Relaxed surfaces of MoSe2 (R3m)

Miller indices refer to the conventional cell with roughly a = 3.3 Å, c = 19.6 Å. A slab's termination, or an adsorbate's site, needn't be the most stable one. Unless it was free, the lattice is the bulk crystal's, which may come from another functional.

A (0001) slab (2 Mo and 4 Se atoms), relaxed in r2SCAN+rVV10 with the first 2 atoms held:
6
Lattice="3.3082 0 0 -1.6541 2.865 0 0 0 24.4256" pbc="T T F"
Se 0 0 10.602
Se 0 1.91 13.824
Se 0 0 7.29
Mo 0 1.91 8.945
Mo 1.654 0.955 15.479
Se 0 1.91 17.136

A (11-20) slab (10 Mo and 20 Se atoms), relaxed in r2SCAN+rVV10:
30
Lattice="5.73 0 0 1.91 6.5339 0 0 0 29.467" pbc="T T F"
Se 3.836 1.651 7.193
Se 5.766 4.888 7.201
Mo 5.576 0.009 7.636
Mo 2.771 0.004 8.842
Se 1.004 1.762 8.97
Se 2.919 4.785 8.956
Se 5.734 4.937 10.549
Se 3.824 1.596 10.555
Mo 1.978 6.532 10.575
Se 0.96 1.656 12.261
Se 2.872 4.871 12.256
Mo 4.772 6.53 12.266
Se 3.824 1.653 13.903
Se 5.734 4.87 13.901
Mo 1.914 6.527 13.908
Se 0.959 1.653 15.564
Se 2.869 4.87 15.566
Mo 4.779 6.527 15.559
Se 3.825 1.656 17.206
Se 5.737 4.871 17.211
Mo 7.637 6.53 17.201
Se 0.959 1.596 18.912
Se 2.869 4.937 18.918
Mo 4.843 6.532 18.892
Se 3.869 1.762 20.497
Se 5.784 4.785 20.511
Mo 5.636 0.004 20.625
Mo 2.711 0.009 21.831
Se 0.971 1.651 22.274
Se 2.901 4.888 22.266

A (0 1 -1 11) slab (10 Mo and 20 Se atoms), relaxed in r2SCAN+rVV10 with the first 12 atoms held:
30
Lattice="3.3082 0 0 1.6541 12.3712 0 0 0 29.4975" pbc="T T F"
Se 3.308 7.649 11.829
Mo 3.308 10.145 12.226
Se 1.654 11.831 13.128
Se 1.654 5.216 13.343
Mo 1.654 7.712 13.739
Se 3.308 9.398 14.642
Se 3.308 2.783 14.856
Mo 3.308 5.28 15.253
Se 1.654 6.965 16.155
Se 1.654 0.351 16.369
Mo 1.654 2.847 16.766
Se 3.308 4.533 17.668
Se 3.308 2.65 7.265
Se 1.654 6.771 7.79
Mo 3.308 4.987 7.957
Se 1.654 0.165 8.797
Mo 1.654 2.654 9.222
Se 3.308 4.365 10.238
Se 1.654 10.079 10.313
Mo 3.308 0.205 10.711
Se 1.654 1.873 11.633
Se 1.654 10.295 17.844
Mo 3.308 0.41 18.278
Se 1.654 2.096 19.186
Se 3.308 7.776 19.259
Mo 3.308 10.323 19.748
Se 1.654 11.991 20.682
Mo 1.654 7.906 21.127
Se 1.654 5.881 22.149
Se 3.308 9.464 22.201

A (1 0 -1 10) slab (10 Mo and 20 Se atoms), relaxed in r2SCAN+rVV10 with the first 12 atoms held:
30
Lattice="3.3082 0 0 0 11.5713 0 0 0 30.2554" pbc="T T F"
Se 1.654 0.147 12.143
Mo 1.654 9.206 12.432
Se 0 7.483 13.259
Se 0 2.511 13.761
Mo 0 0 14.05
Se 1.654 9.848 14.877
Se 1.654 4.876 15.379
Mo 1.654 2.364 15.667
Se 0 0.641 16.494
Se 0 7.24 16.997
Mo 0 4.729 17.285
Se 1.654 3.006 18.112
Se 0 4.509 7.281
Se 1.654 0.371 7.678
Mo 0 2.15 7.9
Se 1.654 6.948 8.9
Mo 1.654 4.441 9.239
Se 0 2.697 10.198
Se 0 9.352 10.52
Mo 0 6.839 10.813
Se 1.654 5.139 11.673
Se 1.654 9.596 18.592
Mo 1.654 7.09 18.904
Se 0 5.366 19.736
Se 0 0.468 20.139
Mo 0 9.47 20.494
Se 1.654 7.759 21.343
Mo 1.654 0.238 22.001
Se 0 10.197 22.987
Se 1.654 2.192 23.153
